Relaxed structures: Ca(OH)2 on Mo0.5W0.5S2

In the stack, the two sheets are strained by up to about 3% to share a cell.

The stack (Ca13H26Mo8O26S32W8), relaxed in r2SCAN+rVV10:
113
Lattice="12.8077 0 0 6.4038 11.0924 0 0 0 23.692" pbc="T T F"
S 3.203 1.853 7.016
S 6.405 1.854 7.012
S 9.606 1.852 7.016
S 12.808 1.85 7.013
S 4.803 4.618 7.012
S 8.004 4.619 7.01
S 11.204 4.617 7.008
S 14.411 4.616 7.009
S 6.402 7.397 7.016
S 9.602 7.397 7.007
S 12.809 7.396 7.01
S 16.012 7.395 7.01
S 8.003 10.167 7.009
S 11.207 10.168 7.005
S 14.411 10.166 7.006
S 17.612 10.165 7.011
W 4.805 2.78 8.564
W 8.006 2.781 8.564
W 11.207 2.779 8.563
W 14.408 2.779 8.563
Mo 3.202 5.538 8.562
Mo 6.403 5.54 8.565
Mo 9.604 5.54 8.558
Mo 12.807 5.536 8.557
W 8.003 8.328 8.56
W 11.205 8.327 8.552
W 14.412 8.325 8.555
W 17.609 8.326 8.563
Mo 6.403 11.087 8.562
Mo 9.606 11.087 8.559
Mo 12.81 11.087 8.557
Mo 16.011 11.086 8.562
S 6.409 1.849 10.112
S 3.205 1.851 10.111
S 9.607 1.852 10.115
S 12.806 1.85 10.116
S 4.801 4.618 10.119
S 8.006 4.622 10.116
S 11.203 4.62 10.11
S 14.406 4.617 10.114
S 6.403 7.403 10.113
S 9.605 7.402 10.101
S 12.805 7.396 10.092
S 16.006 7.394 10.11
S 8.006 10.169 10.113
S 11.212 10.165 10.101
S 14.409 10.16 10.107
S 17.612 10.165 10.118
H 11.147 0.738 12.472
H 1.789 1.593 12.473
H 5.238 2.445 12.474
H 8.683 3.299 12.473
H 12.128 4.154 12.477
H 15.578 5.004 12.474
H 6.221 5.859 12.472
H 9.669 6.716 12.482
H 13.115 7.564 12.486
H 16.565 8.415 12.476
H 7.209 9.274 12.475
H 10.659 10.125 12.484
H 14.105 10.973 12.479
O 11.146 0.741 13.434
O 1.784 1.591 13.436
O 5.23 2.445 13.436
O 8.685 3.295 13.436
O 12.138 4.148 13.439
O 15.585 5.01 13.437
O 6.222 5.855 13.435
O 9.672 6.703 13.444
O 13.124 7.57 13.448
O 16.569 8.425 13.438
O 7.203 9.267 13.437
O 10.647 10.122 13.446
O 14.101 10.985 13.442
Ca 0.309 0.17 14.587
Ca 3.757 1.023 14.589
Ca 7.206 1.878 14.588
Ca 10.655 2.73 14.588
Ca 14.104 3.583 14.587
Ca 4.744 4.436 14.587
Ca 8.192 5.289 14.588
Ca 11.642 6.142 14.59
Ca 15.09 6.997 14.589
Ca 5.728 7.848 14.587
Ca 9.176 8.701 14.59
Ca 12.624 9.557 14.59
Ca 16.073 10.41 14.588
O 5.729 0.456 15.739
O 9.177 1.308 15.739
O 12.625 2.162 15.738
O 3.264 3.014 15.739
O 6.714 3.868 15.739
O 10.163 4.721 15.739
O 13.611 5.574 15.739
O 4.252 6.427 15.739
O 7.698 7.28 15.74
O 11.146 8.134 15.74
O 14.595 8.988 15.74
O 18.044 9.84 15.739
O 8.683 10.693 15.739
H 5.729 0.455 16.701
H 9.177 1.308 16.701
H 12.625 2.161 16.701
H 3.265 3.014 16.701
H 6.714 3.867 16.701
H 10.162 4.72 16.701
H 13.61 5.574 16.702
H 4.251 6.427 16.701
H 7.699 7.28 16.702
H 11.147 8.134 16.702
H 14.596 8.987 16.702
H 18.044 9.84 16.701
H 8.684 10.694 16.701
